SrCaNBr (R-3m)

This crystal was modelled from SrCaNI (R-3m; itself a constructed crystal) by replacing I by Br.

How was it computed?
Our DFT code relaxed the cell in HSE06, with our DFT code's soft PAW datasets, plane waves to 420 eV, Gaussian smearing of 0.02 eV, and energies, forces and stresses corrected to twice the k-points along each axis by r2SCAN's change. A copy was also relaxed with r2SCAN (our DFT code), the machine-learned potential PET-OMAD-S+D3(BJ) and revTPSS (VASP).

Computing times, on virtual CPUs of a shared Intel Xeon server
Method | k-points | One run
HSE06 (our DFT code) | 4×4×4 | 1.9 min on 1 CPU
r2SCAN (our DFT code) | 7×7×7 | 84 s on 1 CPU
revTPSS (VASP) | 7×7×7 | not given
SCAN+rVV10 (VASP) | 7×7×7 | not given
DD-r2SCANH (VASP) | 4×4×4 | not given
PET-OMAD-S+D3(BJ) | n/a | under 1 s on 1 CPU
One run is the wall time to compute the 8-atom cell from scratch, at fixed geometry with those k-points, plus any analysis of its bands, orbitals and charges, which differs between methods. One run of DD-r2SCANH (VASP) leaves out the run for its permittivity. Semilocal runs correct the energies, forces and stresses of HSE06 (our DFT code) for a coarse k-mesh, and a single run's time leaves them out.

The formation energy's elemental references include the Br2 molecule. The HSE06 k-mesh is coarse, which can put its gap about 0.05 eV off.

Where are the atoms?
The crystal is trigonal, R-3m (No. 166, hexagonal axes), with a = 3.811 Å, c = 42.788 Å. Its sites are N 6c (0, 0, 0.2539); Ca 6c (0, 0, 0.3850); Sr 6c (0, 0, 0.1110); Br 3a (0, 0, 0), 3b (0, 0, 1/2). Sr has 3 Br at 3.24 and 3 N at 2.58 Å; Ca has 3 Br at 3.12 and 3 N at 2.50 Å.

What is known of its stability?
At 0 K, HSE06 finds no imaginary vibration at the zone centre.

What does the calculation predict?
Property | Method and value
Band gap (eV) | HSE06 gives 3.26, r2SCAN gives 2.51, revTPSS gives 2.12
Formation energy (eV/atom) | HSE06 gives −1.408, r2SCAN gives −1.612, PET-OMAD-S+D3(BJ) gives −1.650, revTPSS gives −1.440
Volume per atom (Å³) | HSE06 gives 22.42, r2SCAN gives 22.37, PET-OMAD-S+D3(BJ) gives 20.81, revTPSS gives 22.53
Bulk modulus (GPa) | PET-OMAD-S+D3(BJ) gives 59
Harmonic-mean electron mass (m_e) | r2SCAN gives 0.561
Shear modulus (GPa) | PET-OMAD-S+D3(BJ) gives 39
Debye temperature from elasticity (K) | PET-OMAD-S+D3(BJ) gives 355